Relaxed structures: P63/mmc NiSb(0001) on Im-3m W(111)

4 cells of NiSb(0001) on 3 of W(111), with [2-1-10] along [1-21]; the film is strained by −1.2% and −1.2% in the plane and +1.4% along its normal. The learned potential PET-MAD placed the film on the substrate, for up to three pairs of terminations. DFT then relaxed up to 6 Å on each side of the interface, with the rest of the substrate held and the rest of the film rigid, and the same atoms of each slab alone.

The strained slab of P63/mmc NiSb(0001) alone (20 Ni and 20 Sb atoms), relaxed in r2SCAN+rVV10:
40
Lattice="0 7.7376 0 -6.7009 -3.8688 0 0 0 25.6" pbc="T T F"
Ni -5.356 0.676 6.923
Ni -6.671 -1.292 7.332
Ni -3.306 4.592 7.369
Sb -0.928 4.825 7.9
Sb -1.087 0.536 8.205
Sb -4.577 2.627 8.172
Sb -4.409 -1.188 8.268
Ni -2.137 2.741 8.575
Ni -3.326 0.67 9.656
Ni -6.69 2.59 9.697
Ni -6.635 -1.328 9.779
Ni -3.423 4.53 9.807
Sb -2.229 -1.268 10.938
Sb -5.567 0.66 10.942
Sb -5.611 -3.237 10.974
Sb -2.224 2.589 11.022
Ni -3.351 0.654 12.282
Ni -0.001 2.589 12.282
Ni -3.351 4.523 12.282
Ni -0.001 6.457 12.282
Sb -4.468 -1.28 13.575
Sb -1.117 0.654 13.575
Sb -4.468 2.589 13.575
Sb -1.117 4.523 13.575
Ni -3.35 0.654 14.831
Ni 0 2.589 14.831
Ni -3.35 4.523 14.831
Ni 0 6.458 14.831
Sb -5.583 -3.214 16.191
Sb -2.233 -1.28 16.191
Sb -5.583 0.655 16.191
Sb -2.233 2.589 16.191
Ni -3.35 0.654 17.387
Ni 0 2.589 17.387
Ni -3.35 4.523 17.387
Ni 0 6.457 17.387
Sb -4.468 -1.282 18.65
Sb -1.117 0.652 18.65
Sb -4.468 2.587 18.65
Sb -1.117 4.521 18.65
